Relaxed structures from a DFT study of Al on Ga's site at the threading edge (a-type) dislocation in GaN (P63mc)

They can include metastable forms and reference structures, such as a clean host or a free molecule. Learned potentials proposed many of the starting structures, and made any amorphous part.

Carriers that the clean core traps (340 Ga and 340 N atoms, charge -1, net moment 1 μB), relaxed in r2SCAN:
680
Lattice="27.1075 0 -0.0001 1.6682 27.6389 -0.0003 0 0 10.3674" pbc="T T T"
Ga 19.481 0.191 0
Ga 22.838 0.229 0
Ga 16.12 0.283 0
Ga 26.236 0.379 0
Ga 12.719 0.481 0
Ga 2.538 0.554 0
Ga 5.941 0.697 0
Ga 9.314 0.67 0
Ga 7.634 3.46 0
Ga 19.621 11.162 -0.001
Ga 16.575 11.288 -0.001
Ga 13.752 17.236 0
Ga 4.519 17.374 0
Ga 7.613 17.426 0
Ga 10.704 17.378 0.001
Ga 18.45 19.752 -0.001
Ga 15.439 19.964 0.001
Ga 2.875 20.086 -0.001
Ga 12.341 20.104 0.001
Ga 6.03 20.169 0
Ga 9.194 20.175 0
Ga 21.125 22.319 0.04
Ga 24.721 22.526 0
Ga 17.562 22.563 0.002
Ga 7.614 22.909 -0.001
Ga 10.891 22.88 -0.001
Ga 19.436 25.131 0.005
Ga 22.845 25.104 0.005
Ga 16.01 25.344 0.002
Ga 26.277 25.28 0.001
Ga 2.574 25.457 0
Ga 12.623 25.534 0
Ga 5.944 25.59 -0.001
Ga 9.281 25.621 0
Ga 21.165 19.211 0.114
N 18.026 8.427 1.947
N 21.158 8.382 1.947
N 24.295 8.431 1.946
N 14.932 8.564 1.946
N 27.4 8.575 1.944
N 3.313 8.801 1.933
N 11.917 8.78 1.937
N 6.135 9.193 1.885
N 9.094 9.172 1.889
N 19.626 11.175 1.939
N 22.693 11.174 1.938
N 16.586 11.308 1.94
N 25.738 11.305 1.939
N 1.624 11.537 1.937
N 13.598 11.531 1.939
N 4.562 11.829 1.922
N 10.665 11.817 1.924
N 7.617 11.941 1.917
N 21.158 13.919 1.927
N 18.143 14.033 1.932
N 24.178 14.021 1.93
N 15.175 14.288 1.939
N 27.149 14.281 1.937
N 3.021 14.524 1.934
N 12.2 14.523 1.936
N 6.072 14.66 1.933
N 9.157 14.659 1.933
N 19.674 16.715 1.914
N 22.645 16.697 1.911
N 16.751 17.038 1.937
N 25.569 17.019 1.934
N 1.457 17.244 1.939
N 13.758 17.255 1.941
N 4.514 17.385 1.941
N 7.613 17.434 1.941
N 10.709 17.39 1.942
N 21.167 19.479 1.915
N 18.417 19.777 1.929
N 23.901 19.752 1.925
N 26.894 19.949 1.937
N 15.42 19.976 1.941
N 2.883 20.087 1.944
N 12.332 20.108 1.946
N 6.032 20.166 1.947
N 9.192 20.174 1.948
N 19.482 0.169 1.967
N 22.837 0.203 1.966
N 16.124 0.256 1.968
N 26.234 0.344 1.963
N 12.723 0.449 1.967
N 2.535 0.519 1.964
N 9.316 0.646 1.971
N 5.94 0.672 1.97
N 17.841 2.917 1.962
N 21.154 2.889 1.961
N 24.482 2.947 1.961
N 14.501 3.033 1.964
N 0.747 3.084 1.961
N 11.099 3.234 1.968
N 4.165 3.272 1.967
N 7.634 3.448 1.982
N 19.529 5.625 1.956
N 22.786 5.632 1.956
N 16.269 5.698 1.958
N 26.063 5.717 1.956
N 12.971 5.849 1.961
N 2.277 5.878 1.959
N 9.575 6.122 1.971
N 5.686 6.152 1.969
N 21.131 22.313 2.002
N 17.558 22.54 1.967
N 24.728 22.502 1.964
N 14.184 22.747 1.959
N 28.12 22.697 1.956
N 4.33 22.833 1.956
N 7.613 22.893 1.956
N 10.888 22.865 1.957
N 19.438 25.108 1.976
N 22.845 25.082 1.975
N 26.278 25.247 1.965
N 16.011 25.314 1.967
N 2.574 25.425 1.961
N 12.623 25.509 1.964
N 5.943 25.564 1.962
N 9.28 25.598 1.964
Ga 19.49 2.019 2.592
Ga 22.827 2.049 2.591
Ga 16.149 2.106 2.592
Ga 26.197 2.181 2.592
Ga 12.761 2.296 2.594
Ga 2.494 2.359 2.594
Ga 5.926 2.535 2.597
Ga 9.335 2.509 2.598
Ga 21.157 4.73 2.591
Ga 17.88 4.759 2.591
Ga 24.444 4.787 2.59
Ga 0.658 4.919 2.589
Ga 14.582 4.875 2.59
Ga 4.049 5.112 2.592
Ga 11.21 5.077 2.594
Ga 7.645 5.32 2.632
Ga 16.431 7.536 2.593
Ga 19.577 7.464 2.592
Ga 22.742 7.47 2.592
Ga 25.897 7.553 2.591
Ga 1.898 7.699 2.591
Ga 13.333 7.676 2.592
Ga 4.907 7.911 2.588
Ga 10.323 7.888 2.59
Ga 21.159 10.213 2.592
Ga 18.068 10.261 2.592
Ga 24.253 10.265 2.592
Ga 15.02 10.404 2.592
Ga 27.309 10.412 2.59
Ga 3.196 10.639 2.586
Ga 12.03 10.622 2.587
Ga 6.115 10.977 2.585
Ga 9.111 10.963 2.586
Ga 19.622 12.997 2.589
Ga 22.694 12.995 2.588
Ga 16.589 13.14 2.589
Ga 25.735 13.136 2.588
Ga 1.607 13.38 2.586
Ga 13.613 13.376 2.587
Ga 4.58 13.639 2.589
Ga 10.644 13.63 2.59
Ga 7.614 13.739 2.589
Ga 21.155 15.724 2.581
Ga 24.192 15.838 2.583
Ga 18.127 15.853 2.584
Ga 15.186 16.134 2.587
Ga 27.136 16.124 2.586
Ga 3.023 16.351 2.589
Ga 12.197 16.352 2.591
Ga 6.075 16.478 2.59
Ga 9.151 16.478 2.591
Ga 19.712 18.525 2.566
Ga 22.608 18.502 2.564
Ga 16.852 18.886 2.588
Ga 25.464 18.862 2.585
Ga 1.374 19.079 2.588
Ga 13.838 19.092 2.59
Ga 4.476 19.214 2.589
Ga 10.746 19.221 2.591
Ga 7.613 19.262 2.59
Ga 19.211 21.496 2.578
Ga 23.071 21.459 2.576
Ga 26.495 21.75 2.578
Ga 15.8 21.783 2.581
Ga 2.709 21.911 2.585
Ga 12.501 21.935 2.586
Ga 5.986 21.998 2.587
Ga 9.241 22.006 2.588
Ga 21.137 24.179 2.591
Ga 24.604 24.331 2.588
Ga 17.675 24.373 2.589
Ga 28.023 24.524 2.588
Ga 14.272 24.582 2.589
Ga 4.288 24.667 2.589
Ga 7.617 24.732 2.59
Ga 10.931 24.704 2.59
Ga 22.83 26.942 2.591
Ga 19.457 26.969 2.592
Ga 26.233 27.085 2.591
Ga 16.053 27.158 2.592
Ga 2.535 27.26 2.591
Ga 5.933 27.409 2.591
Ga 9.29 27.448 2.592
Ga 12.651 27.356 2.592
Ga 7.608 8.429 2.706
N 21.158 4.746 4.548
N 17.884 4.774 4.549
N 24.442 4.806 4.548
N 0.651 4.941 4.548
N 16.439 7.532 4.538
N 19.58 7.465 4.54
N 22.74 7.473 4.539
N 25.889 7.552 4.536
N 1.878 7.69 4.53
N 13.352 7.664 4.533
N 4.871 7.886 4.518
N 10.355 7.863 4.521
N 7.606 8.16 4.507
N 18.063 10.249 4.534
N 21.159 10.206 4.533
N 24.258 10.254 4.532
N 15.014 10.385 4.533
N 27.315 10.395 4.531
N 3.203 10.62 4.526
N 12.021 10.601 4.528
N 6.127 10.942 4.503
N 9.098 10.925 4.505
N 19.615 12.98 4.525
N 22.7 12.979 4.525
N 16.572 13.117 4.528
N 25.751 13.115 4.526
N 1.623 13.357 4.529
N 13.597 13.352 4.531
N 4.595 13.618 4.522
N 10.629 13.607 4.523
N 7.614 13.72 4.518
N 21.154 15.698 4.51
N 18.107 15.823 4.516
N 24.21 15.81 4.514
N 15.175 16.109 4.531
N 27.148 16.101 4.529
N 3.034 16.333 4.531
N 12.186 16.332 4.532
N 6.079 16.465 4.53
N 9.146 16.464 4.531
N 22.637 18.446 4.477
N 19.678 18.468 4.481
N 25.459 18.837 4.525
N 16.855 18.86 4.529
N 1.372 19.064 4.536
N 13.84 19.076 4.538
N 4.477 19.207 4.538
N 10.745 19.212 4.539
N 7.614 19.258 4.539
N 2.708 21.922 4.548
N 12.503 21.942 4.55
N 5.986 22.007 4.547
N 9.243 22.014 4.548
N 19.491 2.041 4.556
N 16.148 2.131 4.556
N 22.829 2.075 4.554
N 26.197 2.214 4.553
N 12.76 2.326 4.559
N 2.493 2.392 4.557
N 9.333 2.531 4.568
N 5.926 2.557 4.567
N 14.588 4.892 4.551
N 4.043 5.136 4.556
N 11.213 5.1 4.559
N 7.64 5.326 4.593
N 19.197 21.518 4.563
N 23.086 21.487 4.56
N 15.801 21.79 4.553
N 26.494 21.761 4.55
N 21.137 24.192 4.574
N 17.672 24.406 4.56
N 24.607 24.367 4.558
N 14.27 24.607 4.555
N 28.024 24.555 4.553
N 4.289 24.691 4.552
N 10.93 24.722 4.554
N 7.618 24.75 4.553
N 19.456 26.994 4.562
N 22.831 26.967 4.562
N 26.236 27.12 4.556
N 16.049 27.19 4.559
N 2.537 27.295 4.555
N 5.935 27.436 4.558
N 12.647 27.383 4.559
N 9.289 27.47 4.559
Ga 19.481 0.191 5.184
Ga 22.838 0.229 5.183
Ga 16.12 0.283 5.184
Ga 26.236 0.379 5.183
Ga 12.719 0.481 5.184
Ga 2.538 0.554 5.183
Ga 5.941 0.697 5.184
Ga 9.314 0.67 5.184
Ga 17.841 2.936 5.182
Ga 21.154 2.908 5.182
Ga 24.484 2.972 5.181
Ga 0.748 3.115 5.18
Ga 14.499 3.058 5.181
Ga 4.167 3.308 5.18
Ga 11.096 3.266 5.181
Ga 7.634 3.46 5.183
Ga 19.53 5.633 5.18
Ga 22.786 5.641 5.179
Ga 16.271 5.704 5.178
Ga 26.062 5.728 5.176
Ga 2.276 5.889 5.171
Ga 12.972 5.857 5.173
Ga 9.561 6.144 5.169
Ga 5.701 6.179 5.168
Ga 18.026 8.419 5.182
Ga 21.158 8.377 5.182
Ga 24.295 8.425 5.181
Ga 14.934 8.547 5.182
Ga 27.398 8.56 5.18
Ga 3.308 8.777 5.177
Ga 11.921 8.754 5.18
Ga 6.165 9.137 5.155
Ga 9.06 9.115 5.158
Ga 19.621 11.162 5.183
Ga 22.697 11.161 5.182
Ga 16.575 11.288 5.183
Ga 25.749 11.287 5.181
Ga 1.636 11.514 5.178
Ga 13.586 11.506 5.179
Ga 4.581 11.8 5.174
Ga 10.645 11.787 5.175
Ga 7.617 11.915 5.173
Ga 21.158 13.9 5.181
Ga 18.128 14.01 5.181
Ga 24.192 14 5.181
Ga 15.159 14.264 5.179
Ga 27.165 14.259 5.178
Ga 3.037 14.503 5.18
Ga 12.183 14.499 5.181
Ga 6.078 14.644 5.18
Ga 9.15 14.642 5.18
Ga 19.661 16.677 5.178
Ga 22.657 16.662 5.177
Ga 16.742 17.018 5.179
Ga 25.576 17 5.177
Ga 1.463 17.227 5.182
Ga 13.752 17.236 5.183
Ga 4.519 17.374 5.183
Ga 7.613 17.426 5.183
Ga 10.704 17.378 5.184
Ga 23.866 19.728 5.179
Ga 18.45 19.752 5.182
Ga 26.874 19.94 5.182
Ga 15.439 19.964 5.184
Ga 2.875 20.086 5.183
Ga 12.341 20.104 5.185
Ga 6.03 20.169 5.184
Ga 9.194 20.175 5.184
Ga 21.125 22.319 5.224
Ga 24.722 22.526 5.183
Ga 17.562 22.563 5.185
Ga 28.114 22.72 5.181
Ga 14.19 22.765 5.182
Ga 4.327 22.852 5.182
Ga 7.614 22.909 5.183
Ga 10.891 22.88 5.183
Ga 19.436 25.131 5.189
Ga 22.845 25.104 5.189
Ga 16.01 25.344 5.185
Ga 26.277 25.28 5.185
Ga 2.574 25.457 5.183
Ga 12.623 25.534 5.184
Ga 5.944 25.59 5.183
Ga 9.281 25.621 5.183
Ga 21.164 19.211 5.298
N 22.837 0.203 7.15
N 26.234 0.344 7.147
N 2.535 0.519 7.148
N 17.841 2.917 7.146
N 21.154 2.889 7.145
N 24.482 2.947 7.144
N 14.501 3.033 7.147
N 0.747 3.084 7.145
N 19.529 5.625 7.14
N 22.786 5.632 7.139
N 16.269 5.698 7.142
N 26.063 5.717 7.14
N 12.971 5.849 7.145
N 2.277 5.878 7.143
N 18.026 8.427 7.131
N 21.158 8.382 7.131
N 24.295 8.431 7.13
N 14.932 8.564 7.13
N 27.4 8.575 7.128
N 3.313 8.801 7.117
N 11.917 8.78 7.121
N 6.135 9.193 7.069
N 9.094 9.172 7.072
N 19.626 11.175 7.123
N 22.693 11.174 7.122
N 16.586 11.308 7.124
N 25.738 11.305 7.122
N 1.624 11.537 7.121
N 13.598 11.531 7.123
N 4.562 11.829 7.105
N 10.665 11.817 7.108
N 7.617 11.941 7.101
N 21.158 13.919 7.11
N 18.143 14.033 7.115
N 24.178 14.021 7.114
N 15.175 14.288 7.123
N 27.149 14.281 7.121
N 3.021 14.524 7.118
N 12.2 14.523 7.12
N 6.072 14.66 7.116
N 9.157 14.659 7.117
N 19.674 16.715 7.097
N 22.645 16.697 7.095
N 16.751 17.039 7.12
N 25.569 17.019 7.117
N 1.457 17.244 7.123
N 13.758 17.255 7.125
N 4.514 17.385 7.124
N 7.613 17.434 7.125
N 10.709 17.39 7.125
N 21.167 19.48 7.099
N 18.417 19.777 7.113
N 23.901 19.752 7.109
N 26.894 19.949 7.121
N 15.42 19.976 7.124
N 2.883 20.087 7.128
N 12.332 20.108 7.13
N 6.032 20.166 7.131
N 9.192 20.174 7.131
N 24.728 22.502 7.148
N 14.184 22.747 7.143
N 28.12 22.697 7.14
N 4.33 22.833 7.139
N 7.613 22.893 7.14
N 10.888 22.865 7.141
N 26.278 25.247 7.149
N 2.574 25.425 7.145
N 12.623 25.509 7.148
N 5.943 25.564 7.146
N 9.28 25.598 7.148
N 19.482 0.169 7.151
N 16.124 0.256 7.151
N 12.722 0.449 7.151
N 9.316 0.646 7.155
N 5.94 0.672 7.154
N 11.099 3.234 7.152
N 4.165 3.272 7.15
N 7.634 3.448 7.166
N 9.575 6.122 7.155
N 5.686 6.152 7.152
N 21.131 22.314 7.185
N 17.558 22.54 7.15
N 19.438 25.108 7.16
N 22.845 25.082 7.159
N 16.011 25.314 7.151
Ga 19.712 18.525 7.75
Ga 22.608 18.502 7.747
Ga 19.49 2.019 7.776
Ga 22.827 2.049 7.775
Ga 16.149 2.106 7.776
Ga 26.197 2.181 7.775
Ga 12.761 2.296 7.777
Ga 2.494 2.359 7.777
Ga 5.926 2.535 7.781
Ga 9.335 2.509 7.781
Ga 21.157 4.73 7.775
Ga 17.88 4.759 7.775
Ga 24.444 4.787 7.774
Ga 0.658 4.919 7.773
Ga 14.582 4.875 7.774
Ga 4.049 5.112 7.776
Ga 11.21 5.077 7.777
Ga 7.645 5.32 7.815
Ga 16.431 7.536 7.776
Ga 19.577 7.464 7.776
Ga 22.742 7.47 7.776
Ga 25.897 7.553 7.775
Ga 1.898 7.699 7.774
Ga 13.333 7.676 7.776
Ga 4.907 7.911 7.771
Ga 10.323 7.888 7.774
Ga 21.159 10.213 7.775
Ga 18.068 10.261 7.776
Ga 24.253 10.265 7.775
Ga 15.02 10.404 7.775
Ga 27.309 10.412 7.774
Ga 3.196 10.639 7.769
Ga 12.03 10.622 7.771
Ga 6.115 10.977 7.769
Ga 9.111 10.963 7.77
Ga 19.622 12.997 7.772
Ga 22.694 12.995 7.772
Ga 16.589 13.14 7.773
Ga 25.735 13.136 7.772
Ga 1.607 13.38 7.77
Ga 13.614 13.376 7.771
Ga 4.58 13.639 7.772
Ga 10.644 13.63 7.773
Ga 7.614 13.739 7.772
Ga 21.155 15.724 7.765
Ga 24.192 15.838 7.766
Ga 18.128 15.853 7.767
Ga 15.187 16.134 7.771
Ga 27.136 16.124 7.769
Ga 3.023 16.351 7.773
Ga 12.197 16.352 7.774
Ga 6.075 16.478 7.774
Ga 9.151 16.478 7.775
Ga 16.852 18.886 7.772
Ga 25.464 18.862 7.769
Ga 1.374 19.079 7.772
Ga 13.838 19.092 7.774
Ga 4.476 19.214 7.773
Ga 10.746 19.221 7.774
Ga 7.613 19.262 7.774
Ga 19.211 21.496 7.761
Ga 23.07 21.459 7.76
Ga 26.495 21.75 7.762
Ga 15.8 21.783 7.764
Ga 2.709 21.911 7.768
Ga 12.501 21.935 7.77
Ga 5.986 21.997 7.771
Ga 9.241 22.006 7.772
Ga 21.137 24.179 7.775
Ga 24.604 24.331 7.772
Ga 17.675 24.373 7.773
Ga 28.023 24.524 7.772
Ga 14.272 24.582 7.773
Ga 4.287 24.667 7.772
Ga 7.617 24.731 7.773
Ga 10.931 24.704 7.774
Ga 22.83 26.942 7.775
Ga 19.457 26.969 7.775
Ga 26.233 27.085 7.775
Ga 16.053 27.158 7.775
Ga 2.535 27.26 7.775
Ga 5.933 27.409 7.775
Ga 9.29 27.448 7.776
Ga 12.651 27.356 7.776
Ga 7.608 8.429 7.889
N 19.491 2.041 9.74
N 16.148 2.131 9.74
N 22.829 2.075 9.738
N 26.197 2.214 9.737
N 12.76 2.326 9.743
N 2.493 2.392 9.741
N 21.158 4.746 9.732
N 17.884 4.774 9.733
N 24.442 4.806 9.731
N 0.651 4.941 9.732
N 14.588 4.892 9.734
N 4.043 5.136 9.74
N 11.213 5.1 9.742
N 16.439 7.532 9.722
N 19.58 7.465 9.723
N 22.74 7.473 9.723
N 25.889 7.552 9.72
N 1.878 7.69 9.713
N 13.352 7.664 9.716
N 4.871 7.886 9.701
N 10.355 7.863 9.705
N 7.606 8.16 9.69
N 18.063 10.249 9.717
N 21.159 10.206 9.717
N 24.258 10.254 9.716
N 15.014 10.385 9.716
N 27.315 10.395 9.714
N 3.203 10.62 9.71
N 12.021 10.601 9.712
N 6.127 10.942 9.687
N 9.098 10.925 9.689
N 19.615 12.98 9.709
N 22.7 12.979 9.708
N 16.572 13.117 9.712
N 25.751 13.115 9.71
N 1.623 13.357 9.713
N 13.597 13.352 9.715
N 4.595 13.618 9.705
N 10.629 13.607 9.707
N 7.614 13.72 9.702
N 21.155 15.698 9.693
N 18.107 15.823 9.699
N 24.21 15.81 9.697
N 15.175 16.109 9.715
N 27.148 16.101 9.712
N 3.034 16.333 9.714
N 12.186 16.332 9.716
N 6.079 16.465 9.714
N 9.146 16.464 9.714
N 22.637 18.446 9.66
N 19.679 18.468 9.664
N 25.459 18.837 9.709
N 16.856 18.86 9.713
N 1.372 19.064 9.719
N 13.84 19.076 9.722
N 4.477 19.207 9.722
N 10.745 19.212 9.723
N 7.614 19.258 9.723
N 19.197 21.518 9.747
N 23.085 21.487 9.744
N 15.801 21.791 9.737
N 26.494 21.761 9.734
N 2.708 21.922 9.732
N 12.503 21.942 9.733
N 5.986 22.007 9.731
N 9.243 22.014 9.732
N 17.672 24.406 9.744
N 24.606 24.367 9.742
N 14.27 24.607 9.739
N 28.024 24.555 9.736
N 4.289 24.691 9.736
N 10.93 24.722 9.737
N 7.618 24.75 9.736
N 19.456 26.994 9.746
N 22.831 26.967 9.745
N 26.236 27.12 9.739
N 16.049 27.19 9.742
N 2.537 27.295 9.738
N 5.935 27.436 9.741
N 12.647 27.383 9.743
N 9.289 27.47 9.743
N 9.333 2.531 9.752
N 5.926 2.557 9.751
N 7.64 5.326 9.777
N 21.137 24.192 9.758
Ga 6.165 9.137 10.339
Ga 9.06 9.115 10.341
Ga 17.841 2.936 10.365
Ga 21.154 2.908 10.365
Ga 24.484 2.972 10.364
Ga 0.748 3.115 10.364
Ga 14.499 3.058 10.365
Ga 4.167 3.308 10.364
Ga 11.096 3.266 10.364
Ga 19.53 5.633 10.364
Ga 22.786 5.641 10.363
Ga 16.271 5.704 10.362
Ga 26.062 5.728 10.36
Ga 2.276 5.889 10.354
Ga 12.972 5.857 10.356
Ga 9.561 6.144 10.353
Ga 5.701 6.179 10.352
Ga 18.026 8.419 10.366
Ga 21.158 8.377 10.366
Ga 24.295 8.425 10.365
Ga 14.934 8.547 10.366
Ga 27.398 8.56 10.364
Ga 3.308 8.777 10.361
Ga 11.921 8.754 10.363
Ga 22.697 11.161 10.366
Ga 25.749 11.287 10.365
Ga 1.636 11.514 10.362
Ga 13.586 11.506 10.363
Ga 4.581 11.8 10.358
Ga 10.645 11.787 10.359
Ga 7.617 11.915 10.357
Ga 21.158 13.9 10.364
Ga 18.128 14.01 10.365
Ga 24.192 14 10.364
Ga 15.159 14.264 10.363
Ga 27.165 14.259 10.362
Ga 3.037 14.503 10.364
Ga 12.183 14.499 10.365
Ga 6.078 14.644 10.363
Ga 9.15 14.642 10.364
Ga 19.661 16.677 10.362
Ga 22.657 16.662 10.361
Ga 16.742 17.018 10.363
Ga 25.576 17 10.361
Ga 1.463 17.227 10.366
Ga 23.866 19.728 10.363
Ga 26.873 19.94 10.366
Ga 28.114 22.72 10.364
Ga 14.19 22.765 10.366
Ga 4.327 22.852 10.365
